Relaxed structures: R-3m Ca2AsI(10-14) on F-43m InP(110)

2 cells of Ca2AsI(10-14) on 3 of InP(110), with [1-210] along [1-10]; the film is strained by −1.5% and −4.8% in the plane and +1.7% along its normal. The learned potential PET-MAD placed the film on the substrate, for up to three pairs of terminations. DFT then relaxed up to 6 Å on each side of the interface, with the rest of the substrate held and the rest of the film rigid, and the same atoms of each slab alone.

The interface (12 As, 24 Ca, 12 I, 33 In and 33 P atoms), relaxed in r2SCAN+rVV10:
114
Lattice="4.162 0 0 0 17.658 0 0 0 53.76" pbc="T T F"
P 2.079 4.235 7
P 2.079 10.121 7
P 2.079 16.007 7
In 4.16 5.468 7.661
In 4.16 11.354 7.661
In 4.16 17.24 7.661
In 2.084 2.93 9.221
In 2.084 8.816 9.221
In 2.084 14.702 9.221
P 0.002 1.466 9.321
P 0.002 7.352 9.321
P 0.002 13.238 9.321
P 2.082 4.383 11.355
In 0.002 5.865 11.415
P 2.082 10.269 11.355
In 0.002 11.752 11.415
P 2.082 16.155 11.355
In 0.002 17.637 11.415
P 0 1.472 13.461
In 2.081 2.943 13.461
P 0 7.357 13.461
In 2.081 8.829 13.461
P 0 13.243 13.461
In 2.081 14.715 13.461
In 0 0 15.542
P 2.081 4.415 15.542
In 0 5.886 15.542
P 2.081 10.3 15.542
In 0 11.772 15.542
P 2.081 16.186 15.542
P 0 1.472 17.623
In 2.081 2.943 17.623
P 0 7.357 17.623
In 2.081 8.829 17.623
P 0 13.243 17.623
In 2.081 14.715 17.623
In 0 0 19.704
P 2.081 4.415 19.704
In 0 5.886 19.704
P 2.081 10.3 19.704
In 0 11.772 19.704
P 2.081 16.186 19.704
P 0 1.472 21.785
In 2.081 2.943 21.785
P 0 7.357 21.785
In 2.081 8.829 21.785
P 0 13.243 21.785
In 2.081 14.715 21.785
In 4.16 11.686 23.748
P 2.079 10.267 23.842
P 2.078 16.31 23.775
In 4.159 5.834 23.876
In 4.159 0.131 23.99
P 2.078 4.338 23.951
P 4.158 13.267 25.706
In 2.077 14.701 25.69
P 4.157 7.399 25.917
In 2.076 8.817 25.934
In 2.075 2.989 26.188
P 4.156 1.441 26.252
In 4.157 11.551 27.482
P 2.073 15.759 27.902
P 2.076 10.288 28.033
In 4.153 6.082 28.081
In 4.154 17.167 28.087
P 2.072 4.572 28.2
As 4.153 7.581 30.525
Ca 2.072 14.898 30.544
Ca 2.072 5.663 30.76
Ca 2.071 9.602 30.808
I 4.152 12.39 30.832
As 4.153 16.857 30.863
Ca 2.072 1.075 31.216
I 4.153 3.378 31.232
Ca 4.152 7.934 33.553
As 2.071 9.839 33.847
Ca 4.152 16.824 33.779
I 2.071 14.322 33.987
As 2.071 1.037 34.083
I 2.071 5.515 34.109
Ca 4.152 11.764 34.207
Ca 4.152 2.963 34.342
Ca 2.071 1.212 36.914
Ca 2.071 10.041 36.914
As 4.152 3.132 37.181
I 4.152 7.544 37.18
As 4.152 11.961 37.181
I 4.152 16.373 37.18
Ca 2.07 5.051 37.443
Ca 2.07 13.88 37.443
Ca 4.152 3.313 40.095
Ca 4.152 12.142 40.095
I 2.071 0.817 40.36
As 2.071 5.233 40.362
I 2.071 9.646 40.36
As 2.071 14.062 40.362
Ca 4.151 7.153 40.623
Ca 4.151 15.982 40.623
Ca 2.07 5.421 43.281
Ca 2.07 14.25 43.281
I 4.151 2.929 43.478
As 4.152 7.337 43.518
I 4.151 11.758 43.478
As 4.152 16.166 43.518
Ca 2.071 0.432 43.775
Ca 2.071 9.261 43.775
Ca 4.153 7.56 46.418
Ca 4.153 16.389 46.418
As 2.072 0.649 46.686
Ca 4.154 2.48 46.743
As 2.072 9.478 46.686
Ca 4.154 11.309 46.743
I 2.071 5.011 46.785
I 2.071 13.84 46.785

The strained slab of R-3m Ca2AsI(10-14) alone (12 As, 24 Ca and 12 I atoms), relaxed in r2SCAN+rVV10:
48
Lattice="4.162 0 0 0 17.658 0 0 0 30.24" pbc="T T F"
I 4.149 3.358 7.086
Ca 2.069 5.883 7.132
I 4.149 12.187 7.086
Ca 2.069 14.713 7.131
As 4.15 7.718 7.185
As 4.15 16.547 7.184
Ca 2.069 0.804 7.465
Ca 2.069 9.633 7.465
Ca 4.15 7.944 10.095
Ca 4.15 16.773 10.095
As 2.069 1.032 10.361
I 2.069 5.434 10.399
As 2.069 9.861 10.361
I 2.069 14.263 10.398
Ca 4.15 2.939 10.616
Ca 4.15 11.769 10.616
Ca 2.07 1.209 13.263
Ca 2.07 10.038 13.263
As 4.152 3.129 13.53
I 4.152 7.542 13.528
As 4.152 11.958 13.53
I 4.152 16.371 13.528
Ca 2.07 5.049 13.791
Ca 2.07 13.878 13.791
Ca 4.151 3.311 16.444
Ca 4.151 12.14 16.444
I 2.071 0.815 16.709
As 2.07 5.231 16.711
I 2.071 9.644 16.709
As 2.07 14.06 16.711
Ca 4.151 7.151 16.972
Ca 4.151 15.98 16.972
Ca 2.07 5.419 19.63
Ca 2.07 14.248 19.63
I 4.151 2.927 19.827
I 4.151 11.756 19.827
As 4.152 7.335 19.867
As 4.152 16.164 19.867
Ca 2.07 0.43 20.123
Ca 2.07 9.259 20.123
Ca 4.152 7.557 22.767
Ca 4.152 16.386 22.767
As 2.072 0.646 23.035
As 2.072 9.475 23.035
Ca 4.153 2.478 23.092
I 2.071 5.009 23.134
Ca 4.153 11.307 23.092
I 2.071 13.838 23.134
